Relaxed surfaces of K3HgInS3Te (P21/c)

Miller indices refer to the conventional cell with roughly a = 13.0 Å, b = 11.8 Å, c = 7.5 Å, beta = 90.5°. A slab's termination, or an adsorbate's site, needn't be the most stable one. Unless it was free, the lattice is the bulk crystal's, which may come from another functional.

A (011) slab (8 Hg, 8 In, 24 K, 24 S and 8 Te atoms), relaxed in r2SCAN with the first 22 atoms held:
72
Lattice="12.7271 0 0 0.2289 13.9653 0 0 0 27.3861" pbc="T T F"
K 9.607 0.011 11.729
S 11.913 2.435 12.224
S 2.754 4.489 12.223
S 9.81 8.582 12.292
K 11.743 6.017 12.407
Te 7.025 2.397 12.536
K 7.862 5.995 12.486
K 3.006 7.59 12.659
S 2.869 10.793 12.658
K 1.098 13.548 13.263
K 4.979 13.466 13.25
K 11.858 10.32 14.123
K 7.977 10.402 14.136
K 9.721 2.313 14.727
S 10.087 13.076 14.728
K 4.865 3.908 14.9
Te 5.702 7.506 14.85
K 0.984 3.886 14.979
S 2.917 1.321 15.094
S 9.973 5.414 15.163
S 0.814 7.468 15.162
K 3.12 9.892 15.658
K 7.66 6.28 8.098
K 11.802 6.425 8.212
Te 5.5 3.332 8.42
S 9.779 8.93 8.41
K 9.637 12.049 8.372
S 2.849 11.378 8.686
K 4.944 13.871 8.8
S 9.832 1.232 8.854
S 0.588 3.475 8.861
K 0.768 13.96 8.927
K 2.963 5.693 9.279
Hg 7.831 2.625 9.769
In 11.069 3.076 9.897
S 9.694 5.05 10.007
Hg 4.748 10.533 10.14
Te 5.534 7.83 10.215
S 0.718 8.149 10.334
In 11.197 9.271 10.393
Hg 7.974 9.176 10.453
In 1.574 10.562 10.619
S 12.003 11.648 10.709
Te 7.126 11.915 10.775
S 2.799 0.797 11.008
In 1.41 2.777 11.144
Hg 4.649 2.925 11.139
Hg 8.078 6.978 16.247
In 11.317 7.126 16.242
S 9.928 9.106 16.378
Te 5.83 11.954 16.611
S 0.953 12.22 16.677
In 11.382 13.306 16.767
Hg 4.753 0.727 16.933
In 1.53 0.632 16.993
S 12.009 1.753 17.052
Te 7.193 2.073 17.171
Hg 8.208 13.335 17.246
S 3.033 4.853 17.379
In 1.658 6.827 17.489
Hg 4.896 7.278 17.617
K 9.764 4.21 18.108
S 12.139 6.428 18.525
S 2.895 8.671 18.533
K 12.188 9.908 18.459
K 8.012 9.998 18.586
S 10.107 12.49 18.7
S 2.948 0.973 18.976
Te 7.227 6.571 18.967
K 3.319 11.819 19.014
K 0.925 3.478 19.175
K 5.067 3.623 19.288

A (11-1) slab (8 Hg, 8 In, 24 K, 24 S and 8 Te atoms), relaxed in r2SCAN with the first 22 atoms held:
72
Lattice="13.9671 0 0 -4.2742 14.3639 0 0 0 26.9123" pbc="T T F"
S 0.805 0.095 11.537
Te -1.762 10.008 11.995
Hg -1.405 12.777 12.172
K 1.849 9.332 12.383
S 3.415 3.078 12.48
K 6.239 5.089 12.648
Hg 6.333 13.002 12.6
K -0.164 2.953 12.744
K 5.876 0.826 13.035
S 4.467 7.708 13.399
S 11.27 1.131 13.513
Te 7.792 10.773 13.454
Te 3.671 12.43 13.458
K 9.862 8.013 13.877
K 1.934 5.886 14.168
K 9.498 3.75 14.264
Hg 5.13 10.201 14.312
S -1.644 5.761 14.433
K 9.615 13.871 14.529
Hg -1.098 10.426 14.741
Te -0.742 13.195 14.917
S 0.965 8.744 15.375
S 8.494 4.732 7.779
Hg 9.578 6.831 7.873
Te 10.954 9.017 8.045
K 0.167 7.358 8.181
Te 2.532 10.025 8.647
K 5.789 3.025 8.653
K 13.402 1.362 8.912
S 2.412 2.841 8.858
K -0.609 11.353 8.98
Hg 3.606 7.779 9.378
S 4.909 5.824 9.785
K 3.527 13.244 9.994
S 6.664 13.708 10.047
In 9.193 4.306 10.107
S 11.594 3.497 10.234
S 0.269 13.978 10.395
K 9.274 11.721 10.483
In 2.829 4.638 10.555
In 2.805 1.308 10.769
S 8.081 2.198 10.951
S 1.157 6.303 10.991
K 6.693 8.281 11.124
In 10.496 1.473 11.2
K 12.028 6.501 11.293
S 8.935 6.136 11.658
S 6.803 2.703 15.255
K 3.71 2.338 15.619
In 5.242 7.366 15.712
K 9.045 0.558 15.788
S 0.613 2.537 15.921
S 7.657 6.641 15.961
In -1.035 7.531 16.144
In -1.058 4.201 16.357
K 2.189 11.482 16.429
S 11.194 9.225 16.518
S 4.143 5.342 16.678
In 6.545 4.533 16.806
S 4.799 9.495 16.865
K 7.937 9.959 16.918
S 10.829 3.015 17.127
Hg 12.132 1.06 17.535
K -1.895 11.85 17.932
K 2.335 7.477 18
S -0.641 5.998 18.055
K 9.949 5.814 18.26
Te 8.932 13.178 18.265
K 1.603 1.481 18.731
Te 0.509 14.186 18.868
Hg 6.159 2.008 19.039
S 7.243 4.107 19.133

A (111) slab (8 Hg, 8 In, 24 K, 24 S and 8 Te atoms), relaxed in r2SCAN with the first 28 atoms held:
72
Lattice="13.9671 0 0 3.857 14.0733 0 0 0 27.8546" pbc="T T F"
In 13.314 1.317 11.841
Te 6.369 5.887 11.776
K 3.436 8.197 12.142
In 7.126 1.099 12.303
K 7.759 12.402 12.328
S 11.337 12.689 12.268
S 9.096 2.428 12.8
Hg 13.261 4.154 13.324
Te 1.956 5.183 13.265
K 11.495 9.607 13.515
S 14.695 9.775 13.601
Hg 7.033 3.947 13.762
S 5.368 1.771 13.86
K 3.454 11.668 13.879
S 8.391 9.589 13.995
K 14.162 13.765 13.975
Hg 6.726 7.413 14.093
S 13.031 1.585 14.253
K 2.263 1.753 14.339
Hg 14.464 7.206 14.53
Te 11.802 6.177 14.59
S 4.662 8.932 15.054
K 9.857 13.031 15.527
In 6.632 10.26 15.552
S 6.278 12.744 15.587
K 10.323 3.163 15.713
In 14.412 10.042 16.013
Te 7.389 5.472 16.079
K 15.394 11.565 7.129
S 4.393 12.316 7.869
K 7.145 13.828 8.171
S 12.498 12.248 8.294
Te 15.851 8.44 8.589
Hg 11.383 10.119 8.842
Hg 3.976 9.957 9.068
S 8.8 11.59 9.311
In 10.656 13.015 9.817
S 6.52 1.398 9.874
K 9.976 1.362 9.93
K 14.118 5.952 10.225
Te 11.272 7.927 10.247
In 4.358 12.789 10.253
K 7.9 8.965 10.729
S 12.48 3.378 10.842
K 14.061 10.77 10.779
S 1.722 0.712 11.147
S 16.016 13.288 11.135
K 4.167 3.185 11.241
S 5.177 10.681 11.257
K 9.904 5.186 11.722
K 3.854 6.174 16.132
S 8.581 0.679 16.598
K 9.591 8.174 16.614
S 12.036 10.648 16.708
S 15.566 12.145 16.719
S 15.245 7.982 17.013
K 13.665 0.59 17.075
K 5.859 2.395 17.125
Te 2.486 3.433 17.608
K 13.607 5.408 17.63
In 13.257 12.644 17.601
K 3.782 9.998 17.924
S 7.239 9.962 17.98
In 6.96 12.418 18.038
S 8.815 13.843 18.544
Hg 9.782 1.403 18.786
Hg 2.376 1.24 19.012
Te 11.875 2.919 19.266
S 5.118 13.186 19.56
K 10.47 11.605 19.684
S 13.222 13.117 19.986
K 16.189 13.868 20.726
